Relaxed structures: PtO2 on phosphorene

In the stack, the two sheets are strained by up to about 3% to share a cell.

The stack (O36P40Pt18), relaxed in r2SCAN+rVV10:
94
Lattice="11.2552 0 0 1.7261 13.4073 0 0 0 20.9937" pbc="T T F"
P 0.334 0.247 7
P 5.961 0.245 7.003
P 0.574 2.436 6.999
P 6.201 2.434 6.999
P 4.056 2.927 7.001
P 9.685 2.928 6.993
P 4.295 5.117 6.998
P 9.923 5.117 6.998
P 2.149 5.61 7.002
P 7.778 5.608 7
P 2.39 7.799 7.001
P 8.018 7.797 7.001
P 5.872 8.29 7.002
P 11.5 8.291 6.996
P 6.111 10.479 6.997
P 11.739 10.48 6.997
P 3.966 10.973 7.001
P 9.595 10.972 6.995
P 4.206 13.162 7.001
P 9.833 13.161 7.001
P 3.144 0.245 9.086
P 8.773 0.246 9.085
P 3.391 2.437 9.087
P 9.021 2.437 9.074
P 1.242 2.932 9.084
P 6.872 2.923 9.082
P 1.482 5.119 9.087
P 7.106 5.114 9.082
P 4.958 5.605 9.082
P 10.587 5.61 9.082
P 5.206 7.799 9.089
P 10.838 7.801 9.079
P 3.057 8.293 9.087
P 8.687 8.289 9.086
P 3.299 10.482 9.087
P 8.926 10.479 9.075
P 6.778 10.966 9.08
P 12.404 10.975 9.081
P 7.018 13.159 9.088
P 12.651 13.164 9.085
O 6.807 0.424 12.09
O 3.776 1.165 12.089
O 0.744 1.908 12.092
O 8.966 2.655 12.094
O 5.937 3.404 12.09
O 2.909 4.145 12.088
O 11.136 4.889 12.09
O 8.104 5.636 12.093
O 5.073 6.381 12.09
O 2.039 7.124 12.091
O 10.263 7.869 12.092
O 7.235 8.617 12.09
O 4.205 9.358 12.087
O 12.432 10.101 12.092
O 9.4 10.849 12.095
O 6.368 11.597 12.091
O 3.336 12.338 12.089
O 11.563 13.083 12.09
Pt 0.311 0.17 13.047
Pt 8.534 0.914 13.048
Pt 5.505 1.66 13.043
Pt 2.473 2.405 13.044
Pt 10.699 3.148 13.046
Pt 7.667 3.895 13.047
Pt 4.637 4.639 13.046
Pt 1.608 5.385 13.046
Pt 9.831 6.127 13.047
Pt 6.801 6.875 13.045
Pt 3.769 7.619 13.045
Pt 11.996 8.363 13.046
Pt 8.963 9.108 13.048
Pt 5.933 9.853 13.044
Pt 2.904 10.599 13.045
Pt 11.129 11.341 13.047
Pt 8.098 12.089 13.045
Pt 5.065 12.832 13.046
O 2.039 0.665 14.001
O 10.264 1.409 14
O 7.233 2.154 14.001
O 4.202 2.898 13.998
O 1.173 3.642 13.999
O 9.396 4.386 14
O 6.366 5.135 14
O 3.335 5.879 14
O 11.561 6.621 14
O 8.53 7.366 14.001
O 5.499 8.113 13.998
O 2.469 8.857 14
O 10.693 9.601 14
O 7.662 10.348 14
O 4.632 11.091 14
O 1.603 11.834 14
O 9.826 12.579 14
O 6.795 13.327 13.998
